Relaxed structures from a DFT study of an adatom of Au on free-standing monolayer 2H-WSe2

They can include metastable forms and reference structures, such as a clean host or a free molecule. Learned potentials proposed many of the starting structures, and made any amorphous part.

A slab (AuSe72W36, charge +2, net moment 1 μB), relaxed in r2SCAN+rVV10:
109
Lattice="19.7951 0 0 -9.8975 17.143 0 0 0 19" pbc="T T F"
Se 0 1.905 6.724
Se 3.304 1.906 6.717
Se 6.598 1.903 6.714
Se 9.898 1.907 6.714
Se 13.198 1.904 6.714
Se 16.492 1.906 6.717
Se -1.647 4.761 6.715
Se 1.648 4.76 6.715
Se 4.949 4.764 6.714
Se 8.251 4.76 6.715
Se 11.545 4.759 6.715
Se 14.846 4.764 6.715
Se -3.301 7.617 6.715
Se 0 7.621 6.714
Se 3.302 7.618 6.714
Se 6.596 7.614 6.719
Se 9.898 7.619 6.721
Se 13.2 7.614 6.719
Se -4.949 10.479 6.721
Se -1.648 10.475 6.716
Se 1.648 10.475 6.716
Se 4.949 10.479 6.722
Se 8.243 10.464 6.715
Se 11.553 10.464 6.715
Se -6.584 13.331 6.717
Se -3.297 13.332 6.716
Se 0 13.336 6.715
Se 3.298 13.333 6.716
Se 6.585 13.331 6.716
Se -8.244 16.2 6.714
Se -4.948 16.193 6.723
Se -1.647 16.19 6.715
Se 1.648 16.19 6.715
Se 4.948 16.193 6.723
Se 8.245 16.201 6.714
Se 9.898 13.335 6.759
W 3.296 0.006 8.389
W 6.605 0.001 8.384
W 9.898 0.004 8.382
W 13.19 0.001 8.384
W 16.5 0.006 8.389
W 1.657 2.858 8.385
W 4.953 2.861 8.383
W 8.246 2.854 8.382
W 11.55 2.854 8.382
W 14.844 2.861 8.383
W 18.139 2.859 8.385
W -3.296 5.712 8.382
W 0.001 5.717 8.382
W 3.297 5.713 8.382
W 6.601 5.708 8.383
W 9.898 5.714 8.384
W 13.194 5.708 8.383
W -4.947 8.572 8.385
W -1.652 8.569 8.382
W 1.653 8.568 8.382
W 4.948 8.572 8.385
W 8.241 8.565 8.389
W 11.554 8.565 8.389
W -3.295 11.429 8.385
W 0.001 11.433 8.382
W 3.295 11.43 8.385
W 6.603 11.426 8.391
W 9.898 11.375 8.389
W 13.193 11.427 8.391
W -8.198 14.314 8.39
W -4.939 14.284 8.389
W -1.65 14.285 8.383
W 1.651 14.285 8.383
W 4.94 14.284 8.389
W 8.199 14.314 8.389
W -9.897 17.14 8.391
Se 9.897 13.335 9.932
Se 9.898 1.907 10.049
Se 0 7.621 10.049
Se -1.645 10.473 10.05
Se 1.646 10.473 10.05
Se 0 1.913 10.05
Se 3.306 1.913 10.054
Se 6.599 1.905 10.051
Se 13.197 1.906 10.052
Se 16.49 1.913 10.054
Se -1.647 4.764 10.051
Se 1.648 4.764 10.051
Se 4.948 4.764 10.05
Se 8.25 4.757 10.051
Se 11.546 4.757 10.051
Se 14.847 4.764 10.051
Se -3.298 7.616 10.051
Se 3.299 7.616 10.051
Se 6.591 7.609 10.052
Se 9.898 7.613 10.053
Se 13.205 7.609 10.052
Se -4.943 10.474 10.053
Se 4.943 10.475 10.052
Se 8.24 10.458 10.061
Se 11.556 10.458 10.061
Se -6.577 13.331 10.06
Se -3.29 13.331 10.055
Se 0 13.335 10.051
Se 3.291 13.331 10.055
Se 6.578 13.331 10.06
Se -8.241 16.207 10.063
Se -4.942 16.196 10.052
Se -1.644 16.191 10.051
Se 1.645 16.19 10.051
Se 4.942 16.196 10.051
Se 8.242 16.207 10.063
Au 9.888 13.335 12.286

A slab (AuSe72W36, charge +1), relaxed in r2SCAN+rVV10:
109
Lattice="19.7951 0 0 -9.8975 17.143 0 0 0 19" pbc="T T F"
Se 0 1.908 6.881
Se 3.304 1.908 6.879
Se 6.6 1.906 6.876
Se 9.897 1.906 6.874
Se 13.195 1.906 6.876
Se 16.491 1.908 6.879
Se -1.65 4.761 6.88
Se 1.65 4.761 6.88
Se 4.95 4.764 6.876
Se 8.248 4.762 6.874
Se 11.547 4.762 6.874
Se 14.845 4.764 6.876
Se -3.299 7.619 6.877
Se 0 7.619 6.876
Se 3.3 7.619 6.877
Se 6.598 7.618 6.876
Se 9.898 7.617 6.876
Se 13.197 7.617 6.876
Se -4.95 10.477 6.881
Se -1.649 10.477 6.876
Se 1.65 10.477 6.876
Se 4.951 10.477 6.881
Se 8.248 10.471 6.879
Se 11.548 10.471 6.879
Se -6.596 13.332 6.881
Se -3.3 13.335 6.88
Se 0 13.334 6.877
Se 3.3 13.335 6.881
Se 6.596 13.332 6.881
Se 9.898 13.324 6.889
Se -8.24 16.196 6.888
Se -4.944 16.193 6.879
Se -1.648 16.191 6.876
Se 1.648 16.191 6.876
Se 4.944 16.194 6.879
Se 8.24 16.196 6.889
W 0 0.006 8.548
W 3.321 0.013 8.548
W 6.604 0.002 8.544
W 9.898 0.002 8.541
W 13.191 0.002 8.544
W 16.474 0.013 8.549
W -1.648 2.855 8.549
W 1.649 2.856 8.549
W 4.953 2.862 8.544
W 8.249 2.858 8.541
W 11.545 2.858 8.541
W 14.842 2.862 8.544
W 0 5.716 8.544
W 3.302 5.715 8.544
W 6.6 5.714 8.542
W 9.898 5.713 8.541
W 13.195 5.713 8.541
W 16.494 5.715 8.543
W -1.649 8.572 8.542
W 1.65 8.572 8.543
W 4.95 8.57 8.544
W 8.247 8.566 8.545
W 11.549 8.566 8.544
W 14.845 8.569 8.543
W -6.599 11.431 8.549
W -3.298 11.428 8.544
W 0 11.429 8.543
W 3.298 11.428 8.544
W 6.6 11.431 8.549
W 9.898 11.403 8.549
W -8.242 14.284 8.547
W -4.951 14.286 8.549
W -1.648 14.288 8.543
W 1.648 14.288 8.544
W 4.951 14.286 8.549
W 8.243 14.284 8.548
Se 0 1.913 10.217
Se 3.307 1.917 10.212
Se 6.604 1.908 10.209
Se 9.897 1.906 10.207
Se 13.191 1.908 10.209
Se 16.488 1.918 10.212
Se -1.651 4.766 10.21
Se 1.651 4.766 10.21
Se 4.952 4.766 10.209
Se 8.249 4.761 10.207
Se 11.546 4.761 10.207
Se 14.843 4.766 10.209
Se -3.298 7.62 10.209
Se 0 7.621 10.209
Se 3.299 7.62 10.209
Se 6.597 7.615 10.21
Se 9.898 7.613 10.209
Se 13.199 7.614 10.21
Se -4.946 10.473 10.21
Se -1.648 10.476 10.209
Se 1.649 10.476 10.209
Se 4.946 10.473 10.21
Se 8.241 10.463 10.213
Se 11.554 10.463 10.213
Se -6.591 13.33 10.217
Se -3.295 13.333 10.21
Se 0 13.333 10.209
Se 3.295 13.333 10.21
Se 6.592 13.33 10.217
Se 9.898 13.336 10.199
Se -8.249 16.19 10.2
Se -4.934 16.192 10.212
Se -1.645 16.192 10.209
Se 1.645 16.192 10.21
Se 4.934 16.192 10.212
Se 8.249 16.19 10.2
Au 9.896 15.225 12.126

A slab (AuSe72W36, charge +1), relaxed in r2SCAN+rVV10:
109
Lattice="19.7951 0 0 -9.8975 17.143 0 0 0 19" pbc="T T F"
Se 0.007 1.919 6.721
Se 3.302 1.906 6.732
Se 6.6 1.906 6.725
Se 9.897 1.906 6.726
Se 13.194 1.906 6.733
Se 16.49 1.918 6.722
Se -1.649 4.763 6.732
Se 1.653 4.767 6.727
Se 4.951 4.762 6.726
Se 8.249 4.762 6.726
Se 11.546 4.762 6.726
Se 14.843 4.766 6.728
Se -3.299 7.619 6.727
Se 0.001 7.62 6.726
Se 3.3 7.618 6.727
Se 6.6 7.617 6.726
Se 9.897 7.617 6.727
Se 13.197 7.618 6.727
Se -4.948 10.475 6.727
Se -1.649 10.476 6.727
Se 1.65 10.475 6.727
Se 4.947 10.47 6.728
Se 8.249 10.473 6.733
Se 11.55 10.47 6.728
Se -6.597 13.332 6.732
Se -3.298 13.332 6.726
Se 0 13.332 6.726
Se 3.298 13.332 6.733
Se 6.59 13.32 6.722
Se 9.907 13.32 6.722
Se -8.232 16.188 6.721
Se -4.942 16.19 6.727
Se -1.649 16.19 6.726
Se 1.644 16.19 6.728
Se 4.934 16.188 6.722
Se 8.248 16.19 6.758
W 0.048 0.027 8.391
W 6.601 0.002 8.393
W 9.895 0.002 8.393
W 16.448 0.027 8.392
W -1.649 2.855 8.397
W 1.651 2.866 8.396
W 4.953 2.859 8.393
W 8.248 2.857 8.392
W 11.544 2.859 8.394
W 14.846 2.866 8.397
W -3.302 5.717 8.394
W 0.004 5.717 8.394
W 3.303 5.715 8.393
W 6.599 5.714 8.392
W 9.898 5.714 8.393
W 13.194 5.715 8.394
W -4.948 8.571 8.393
W -1.649 8.571 8.392
W 1.65 8.571 8.393
W 4.95 8.567 8.393
W 8.249 8.567 8.395
W 11.547 8.568 8.394
W -6.597 11.424 8.395
W -3.299 11.428 8.393
W 0.001 11.428 8.392
W 3.299 11.424 8.395
W 6.591 11.423 8.397
W 9.906 11.423 8.397
W 8.249 14.231 8.392
W -8.249 14.286 8.397
W -4.944 14.287 8.394
W -1.649 14.285 8.393
W 1.646 14.287 8.394
W 4.951 14.286 8.397
W -6.589 17.138 8.396
W 3.291 17.138 8.397
Se 8.249 16.191 9.922
Se 0.009 1.921 10.064
Se 3.306 1.908 10.058
Se 6.601 1.906 10.059
Se 9.895 1.906 10.06
Se 13.191 1.908 10.059
Se 16.488 1.921 10.064
Se -1.649 4.768 10.058
Se 1.655 4.771 10.061
Se 4.952 4.763 10.059
Se 8.248 4.761 10.058
Se 11.545 4.763 10.06
Se 14.843 4.771 10.062
Se -3.299 7.621 10.06
Se 0.001 7.621 10.059
Se 3.3 7.618 10.059
Se 6.599 7.615 10.06
Se 9.898 7.615 10.06
Se 13.197 7.619 10.059
Se -4.946 10.474 10.06
Se -1.649 10.476 10.058
Se 1.648 10.474 10.06
Se 4.943 10.467 10.062
Se 8.249 10.469 10.059
Se 11.554 10.467 10.062
Se -6.592 13.33 10.058
Se -3.297 13.331 10.059
Se -0.002 13.331 10.059
Se 3.294 13.33 10.059
Se 6.589 13.318 10.065
Se 9.908 13.318 10.064
Se -8.229 16.189 10.064
Se -4.938 16.189 10.061
Se -1.649 16.19 10.059
Se 1.639 16.189 10.062
Se 4.931 16.189 10.064
Au 8.26 16.194 12.279

A slab (AuSe72W36, charge +1), relaxed in r2SCAN+rVV10:
109
Lattice="19.7951 0 0 -9.8975 17.143 0 0 0 19" pbc="T T F"
Se -0.022 1.901 6.888
Se 3.293 1.901 6.888
Se 6.589 1.899 6.879
Se 9.885 1.897 6.876
Se 13.181 1.897 6.875
Se 16.477 1.899 6.878
Se -1.669 4.757 6.878
Se 1.636 4.756 6.881
Se 4.939 4.756 6.879
Se 8.235 4.754 6.876
Se 11.533 4.754 6.874
Se 14.83 4.755 6.876
Se -3.315 7.612 6.876
Se -0.015 7.609 6.881
Se 3.286 7.609 6.881
Se 6.585 7.612 6.876
Se 9.884 7.61 6.874
Se 13.182 7.61 6.874
Se -4.962 10.466 6.876
Se -1.664 10.468 6.877
Se 1.635 10.467 6.876
Se 4.935 10.467 6.877
Se 8.233 10.466 6.875
Se 11.533 10.466 6.876
Se -6.612 13.319 6.878
Se -3.315 13.325 6.88
Se -0.014 13.325 6.876
Se 3.285 13.325 6.876
Se 6.586 13.325 6.879
Se 9.883 13.319 6.878
Se -8.262 16.172 6.888
Se -4.96 16.181 6.881
Se -1.665 16.183 6.88
Se 1.635 16.182 6.876
Se 4.935 16.183 6.879
Se 8.231 16.181 6.88
W 1.636 2.854 8.547
W 4.956 2.861 8.549
W 8.239 2.85 8.544
W 11.533 2.85 8.541
W 14.826 2.85 8.543
W 18.109 2.862 8.548
W -0.013 5.704 8.549
W 3.284 5.704 8.549
W 6.588 5.71 8.544
W 9.885 5.707 8.541
W 13.181 5.707 8.541
W 16.477 5.71 8.544
W -1.666 8.563 8.543
W 1.636 8.564 8.544
W 4.937 8.563 8.543
W 8.235 8.562 8.541
W 11.533 8.561 8.541
W 14.831 8.562 8.541
W -3.314 11.418 8.543
W -0.014 11.42 8.542
W 3.285 11.42 8.542
W 6.585 11.418 8.543
W 9.882 11.414 8.543
W 13.184 11.414 8.544
W -4.964 14.279 8.549
W -1.663 14.277 8.543
W 1.636 14.277 8.542
W 4.934 14.277 8.542
W 8.235 14.279 8.548
W 11.533 14.252 8.548
W -6.607 17.132 8.547
W -3.316 17.134 8.549
W -0.013 17.136 8.543
W 3.284 17.136 8.543
W 6.587 17.134 8.548
W 9.878 17.131 8.546
Se -0.012 1.895 10.198
Se 3.283 1.895 10.2
Se 6.599 1.897 10.212
Se 9.888 1.897 10.209
Se 13.178 1.897 10.209
Se 16.467 1.897 10.211
Se -1.672 4.766 10.212
Se 1.635 4.761 10.217
Se 4.943 4.766 10.212
Se 8.239 4.756 10.209
Se 11.533 4.755 10.207
Se 14.827 4.756 10.209
Se -3.316 7.614 10.209
Se -0.015 7.615 10.21
Se 3.286 7.615 10.21
Se 6.587 7.615 10.209
Se 9.885 7.61 10.207
Se 13.181 7.61 10.207
Se -4.961 10.463 10.209
Se -1.663 10.468 10.209
Se 1.636 10.469 10.209
Se 4.934 10.468 10.208
Se 8.232 10.463 10.209
Se 11.533 10.461 10.209
Se -6.606 13.311 10.212
Se -3.31 13.322 10.21
Se -0.013 13.324 10.209
Se 3.284 13.324 10.208
Se 6.581 13.322 10.209
Se 9.876 13.312 10.211
Se -8.262 16.184 10.198
Se -4.956 16.178 10.217
Se -1.659 16.181 10.21
Se 1.636 16.181 10.208
Se 4.93 16.181 10.209
Se 8.227 16.178 10.216
Au 1.616 0.94 12.126

A slab (AuSe72W36, net moment 1 μB), relaxed in r2SCAN+rVV10:
109
Lattice="19.7951 0 0 -9.8975 17.143 0 0 0 19" pbc="T T F"
Se 0.002 1.905 6.724
Se 3.3 1.906 6.723
Se 6.599 1.905 6.722
Se 9.898 1.905 6.722
Se 13.196 1.905 6.723
Se 16.494 1.909 6.72
Se -1.648 4.76 6.727
Se 1.65 4.761 6.726
Se 4.949 4.762 6.723
Se 8.248 4.762 6.722
Se 11.548 4.762 6.722
Se 14.847 4.764 6.723
Se -3.297 7.619 6.725
Se 0.001 7.618 6.726
Se 3.3 7.619 6.725
Se 6.598 7.619 6.723
Se 9.898 7.619 6.722
Se 13.199 7.619 6.723
Se -4.947 10.477 6.726
Se -1.648 10.476 6.726
Se 1.651 10.476 6.726
Se 4.95 10.476 6.725
Se 8.248 10.475 6.722
Se 11.551 10.475 6.721
Se -6.599 13.334 6.728
Se -3.299 13.333 6.726
Se 0.001 13.332 6.725
Se 3.302 13.333 6.726
Se 6.6 13.332 6.724
Se 9.902 13.332 6.722
Se -8.245 16.188 6.723
Se -4.945 16.189 6.722
Se -1.649 16.189 6.723
Se 1.648 16.19 6.723
Se 4.945 16.191 6.72
Se 8.249 16.191 6.731
W 0.011 0.001 8.39
W 3.304 0 8.384
W 6.6 0 8.388
W 9.898 0 8.388
W 13.194 0 8.388
W 16.482 0.008 8.382
W -1.649 2.853 8.391
W 1.65 2.856 8.391
W 4.95 2.858 8.388
W 8.248 2.857 8.387
W 11.547 2.858 8.387
W 14.846 2.86 8.388
W -3.299 5.714 8.39
W 0.002 5.714 8.391
W 3.3 5.714 8.39
W 6.599 5.714 8.388
W 9.898 5.714 8.387
W 13.197 5.715 8.388
W -4.948 8.571 8.39
W -1.648 8.571 8.391
W 1.651 8.571 8.391
W 4.95 8.571 8.389
W 8.248 8.57 8.387
W 11.549 8.571 8.387
W -6.598 11.428 8.391
W -3.298 11.428 8.391
W 0.002 11.428 8.391
W 3.3 11.428 8.39
W 6.6 11.429 8.39
W 9.901 11.424 8.383
W -8.249 14.287 8.396
W -4.948 14.286 8.391
W -1.649 14.285 8.39
W 1.65 14.286 8.389
W 4.953 14.287 8.39
W 8.252 14.276 8.39
Se 8.259 16.184 10.037
Se 0.002 1.904 10.06
Se 3.302 1.903 10.053
Se 6.599 1.905 10.052
Se 9.898 1.905 10.053
Se 13.195 1.906 10.052
Se 16.492 1.908 10.055
Se -1.649 4.76 10.055
Se 1.651 4.761 10.056
Se 4.951 4.761 10.054
Se 8.249 4.762 10.052
Se 11.547 4.762 10.053
Se 14.845 4.763 10.054
Se -3.298 7.619 10.055
Se 0.001 7.619 10.056
Se 3.301 7.619 10.055
Se 6.6 7.618 10.054
Se 9.898 7.619 10.052
Se 13.197 7.619 10.053
Se -4.948 10.476 10.055
Se -1.648 10.476 10.056
Se 1.651 10.476 10.056
Se 4.951 10.476 10.055
Se 8.251 10.475 10.052
Se 11.547 10.474 10.053
Se -6.597 13.333 10.058
Se -3.298 13.334 10.055
Se 0.001 13.334 10.055
Se 3.301 13.334 10.054
Se 6.601 13.332 10.059
Se 9.899 13.328 10.059
Se -8.243 16.193 10.06
Se -4.947 16.192 10.054
Se -1.649 16.191 10.054
Se 1.648 16.191 10.054
Se 4.944 16.192 10.054
Au 9.298 15.583 12.28

A slab (AuSe72W36, net moment 1 μB), relaxed in r2SCAN+rVV10:
109
Lattice="19.7951 0 0 -9.8975 17.143 0 0 0 19" pbc="T T F"
Se -0.001 1.904 6.785
Se 3.302 1.904 6.775
Se 6.6 1.904 6.776
Se 9.898 1.904 6.778
Se 13.195 1.904 6.777
Se 16.497 1.904 6.786
Se -1.65 4.758 6.784
Se 1.649 4.764 6.776
Se 4.949 4.762 6.776
Se 8.249 4.761 6.776
Se 11.548 4.761 6.778
Se 14.846 4.764 6.778
Se -3.299 7.616 6.781
Se -0.002 7.616 6.781
Se 3.298 7.619 6.776
Se 6.598 7.619 6.775
Se 9.898 7.618 6.776
Se 13.197 7.619 6.777
Se -4.948 10.475 6.778
Se -1.65 10.475 6.779
Se 1.649 10.476 6.778
Se 4.947 10.476 6.776
Se 8.248 10.475 6.774
Se 11.549 10.475 6.775
Se -6.599 13.334 6.779
Se -3.299 13.333 6.778
Se 0.001 13.334 6.779
Se 3.3 13.335 6.78
Se 6.596 13.332 6.774
Se 9.9 13.331 6.774
Se -8.251 16.192 6.782
Se -4.95 16.191 6.78
Se -1.649 16.19 6.778
Se 1.653 16.192 6.781
Se 4.953 16.193 6.784
Se 8.248 16.192 6.783
W 3.297 0.001 8.446
W 6.599 0 8.443
W 9.898 0 8.444
W 13.2 0.001 8.448
W 1.658 2.861 8.437
W 4.951 2.857 8.441
W 8.248 2.857 8.442
W 11.546 2.857 8.443
W 14.839 2.861 8.439
W -3.299 5.711 8.448
W -0.001 5.711 8.447
W 3.3 5.715 8.441
W 6.599 5.714 8.44
W 9.897 5.714 8.441
W 13.196 5.716 8.443
W -4.95 8.571 8.444
W -1.65 8.571 8.445
W 1.65 8.571 8.443
W 4.948 8.571 8.44
W 8.247 8.571 8.44
W 11.547 8.571 8.441
W -6.599 11.428 8.442
W -3.299 11.429 8.443
W 0 11.428 8.443
W 3.299 11.428 8.442
W 6.597 11.427 8.439
W 9.898 11.426 8.439
W -8.249 14.286 8.444
W -4.948 14.285 8.443
W -1.649 14.286 8.443
W 1.65 14.286 8.444
W 4.951 14.286 8.446
W 8.248 14.276 8.435
W -0.001 -0.001 8.452
W 16.499 0 8.454
W -1.649 2.855 8.454
Se -0.002 1.902 10.118
Se 3.303 1.906 10.108
Se 6.599 1.905 10.107
Se 9.897 1.905 10.108
Se 13.195 1.907 10.11
Se 16.498 1.903 10.119
Se -1.65 4.762 10.118
Se 1.653 4.763 10.108
Se 4.95 4.762 10.105
Se 8.248 4.762 10.106
Se 11.546 4.763 10.107
Se 14.843 4.762 10.11
Se -3.3 7.619 10.11
Se 0.001 7.619 10.109
Se 3.3 7.619 10.107
Se 6.598 7.619 10.105
Se 9.896 7.619 10.106
Se 13.195 7.62 10.108
Se -4.949 10.476 10.108
Se -1.65 10.477 10.109
Se 1.65 10.476 10.108
Se 4.949 10.475 10.106
Se 8.248 10.475 10.104
Se 11.546 10.475 10.107
Se -6.598 13.332 10.108
Se -3.299 13.333 10.108
Se 0 13.333 10.109
Se 3.3 13.332 10.109
Se 6.6 13.329 10.106
Se 9.897 13.329 10.106
Se -8.246 16.188 10.115
Se -4.948 16.191 10.108
Se -1.65 16.191 10.108
Se 1.65 16.191 10.11
Se 4.949 16.189 10.117
Se 8.249 16.188 10.116
Au 18.182 0.969 12.226

A slab (AuSe72W36, charge +1), relaxed in HSE06:
109
Lattice="19.7233 0 0 -9.8616 17.0809 0 0 0 19" pbc="T T F"
Se 0 1.902 6.861
Se 3.293 1.899 6.863
Se 6.576 1.898 6.859
Se 9.862 1.899 6.857
Se 13.147 1.898 6.859
Se 16.431 1.899 6.863
Se -1.645 4.743 6.858
Se 1.645 4.743 6.858
Se 4.933 4.745 6.857
Se 8.219 4.744 6.857
Se 11.504 4.744 6.857
Se 14.79 4.745 6.857
Se -3.288 7.591 6.855
Se 0 7.591 6.853
Se 3.289 7.591 6.855
Se 6.576 7.589 6.857
Se 9.862 7.59 6.859
Se 13.148 7.589 6.857
Se -4.933 10.438 6.859
Se -1.644 10.439 6.853
Se 1.644 10.439 6.853
Se 4.933 10.438 6.859
Se 8.22 10.433 6.863
Se 11.504 10.433 6.863
Se -6.571 13.284 6.861
Se -3.288 13.287 6.859
Se 0 13.287 6.855
Se 3.288 13.287 6.859
Se 6.571 13.283 6.862
Se 9.862 13.274 6.872
Se -8.208 16.137 6.871
Se -4.927 16.136 6.863
Se -1.642 16.134 6.857
Se 1.642 16.134 6.858
Se 4.928 16.136 6.864
Se 8.208 16.137 6.871
W 0 0.007 8.524
W 3.306 0.011 8.532
W 6.58 0.001 8.524
W 9.862 0.001 8.52
W 13.144 0.001 8.524
W 16.417 0.011 8.532
W -1.643 2.846 8.525
W 1.643 2.846 8.525
W 8.219 2.847 8.521
W 11.504 2.847 8.521
W 4.935 2.851 8.523
W 14.788 2.851 8.523
W -3.289 5.694 8.519
W 0 5.695 8.517
W 3.289 5.694 8.519
W 6.576 5.693 8.52
W 9.862 5.692 8.521
W 13.148 5.693 8.52
W -4.931 8.538 8.519
W -1.644 8.54 8.515
W 1.644 8.54 8.515
W 4.932 8.538 8.519
W 8.216 8.535 8.524
W 11.507 8.535 8.523
W -6.575 11.388 8.526
W -3.286 11.387 8.518
W 0 11.387 8.515
W 3.286 11.387 8.518
W 6.575 11.388 8.526
W 9.862 11.364 8.532
W -8.211 14.231 8.524
W -4.931 14.234 8.526
W -1.642 14.236 8.519
W 1.642 14.236 8.52
W 4.932 14.234 8.526
W 8.212 14.231 8.525
Se 0 1.909 10.189
Se 3.295 1.913 10.188
Se 6.579 1.901 10.186
Se 9.862 1.899 10.183
Se 13.144 1.901 10.186
Se 16.429 1.913 10.189
Se 4.933 4.75 10.184
Se 8.219 4.744 10.183
Se 11.505 4.744 10.183
Se 14.791 4.75 10.184
Se -1.644 4.751 10.182
Se 1.644 4.751 10.182
Se -3.285 7.593 10.18
Se 0 7.594 10.178
Se 3.285 7.593 10.18
Se 6.571 7.587 10.184
Se 9.862 7.586 10.185
Se 13.152 7.587 10.184
Se -4.926 10.434 10.182
Se -1.642 10.437 10.178
Se 1.642 10.437 10.178
Se 4.926 10.435 10.182
Se 8.209 10.424 10.189
Se 11.515 10.424 10.189
Se -6.565 13.28 10.189
Se -3.281 13.283 10.182
Se 0 13.283 10.18
Se 3.281 13.283 10.183
Se 6.565 13.28 10.189
Se 9.862 13.291 10.173
Se -8.223 16.129 10.175
Se -4.915 16.131 10.189
Se -1.638 16.131 10.184
Se 1.638 16.131 10.184
Se 4.915 16.131 10.189
Se 8.223 16.129 10.175
Au 9.859 15.168 12.147

A slab (AuSe72W36, charge +1), relaxed in HSE06:
109
Lattice="19.7233 0 0 -9.8616 17.0809 0 0 0 19" pbc="T T F"
Se 0.005 1.906 6.705
Se 3.287 1.897 6.704
Se 6.574 1.898 6.691
Se 9.863 1.898 6.691
Se 13.15 1.897 6.704
Se 16.432 1.906 6.705
Se -1.643 4.741 6.704
Se 1.646 4.746 6.697
Se 4.932 4.744 6.691
Se 8.219 4.745 6.689
Se 11.505 4.744 6.691
Se 14.791 4.746 6.697
Se -3.287 7.59 6.692
Se 0.001 7.59 6.692
Se 3.288 7.591 6.691
Se 6.576 7.592 6.691
Se 9.861 7.592 6.691
Se 13.149 7.591 6.691
Se -4.932 10.439 6.692
Se -1.643 10.438 6.69
Se 1.645 10.439 6.692
Se 4.931 10.437 6.697
Se 8.219 10.44 6.704
Se 11.506 10.437 6.697
Se -6.577 13.287 6.704
Se -3.288 13.286 6.692
Se 0.002 13.286 6.692
Se 3.291 13.287 6.704
Se 6.57 13.278 6.705
Se 9.867 13.278 6.706
Se -8.209 16.132 6.705
Se -4.929 16.133 6.697
Se -1.643 16.133 6.692
Se 1.642 16.133 6.697
Se 4.922 16.132 6.705
Se 8.218 16.132 6.75
W 0.043 0.025 8.378
W 6.577 0.002 8.356
W 9.86 0.002 8.356
W 16.394 0.025 8.378
W -1.643 2.846 8.373
W 4.935 2.849 8.357
W 8.218 2.847 8.352
W 11.502 2.849 8.357
W 1.646 2.856 8.368
W 14.791 2.856 8.368
W -3.29 5.696 8.359
W 0.004 5.696 8.36
W 3.291 5.695 8.355
W 6.575 5.694 8.352
W 9.862 5.694 8.352
W 13.146 5.695 8.355
W -4.93 8.54 8.354
W -1.643 8.54 8.353
W 1.644 8.54 8.354
W 4.932 8.537 8.355
W 8.219 8.536 8.357
W 11.505 8.537 8.355
W -6.573 11.383 8.36
W -3.287 11.387 8.353
W 0.001 11.387 8.353
W 3.287 11.383 8.36
W 6.568 11.381 8.368
W 9.869 11.381 8.368
W -8.218 14.235 8.373
W -4.926 14.235 8.36
W -1.643 14.234 8.354
W 1.64 14.235 8.36
W 4.932 14.235 8.373
W 8.218 14.185 8.378
W -6.565 17.078 8.368
W 3.279 17.078 8.368
Se 8.218 16.132 9.928
Se 0.011 1.92 10.038
Se 3.298 1.904 10.024
Se 6.579 1.9 10.018
Se 9.858 1.9 10.018
Se 13.139 1.904 10.024
Se 16.425 1.92 10.038
Se 4.935 4.748 10.018
Se 8.219 4.745 10.014
Se 11.502 4.748 10.017
Se -1.643 4.757 10.024
Se 1.65 4.758 10.024
Se 14.787 4.758 10.024
Se -3.287 7.596 10.018
Se 0.001 7.596 10.018
Se 3.287 7.592 10.017
Se 6.575 7.587 10.018
Se 9.863 7.587 10.017
Se 13.15 7.592 10.017
Se -4.926 10.436 10.018
Se -1.643 10.438 10.014
Se 1.64 10.436 10.018
Se 4.923 10.426 10.024
Se 8.219 10.427 10.024
Se 11.514 10.426 10.024
Se -6.564 13.279 10.024
Se -3.282 13.283 10.018
Se -0.004 13.282 10.018
Se 3.277 13.279 10.024
Se 6.561 13.264 10.038
Se 9.876 13.265 10.038
Se -8.193 16.13 10.038
Se -4.916 16.131 10.024
Se -1.643 16.131 10.017
Se 1.629 16.131 10.024
Se 4.906 16.13 10.038
Au 8.207 16.128 12.311
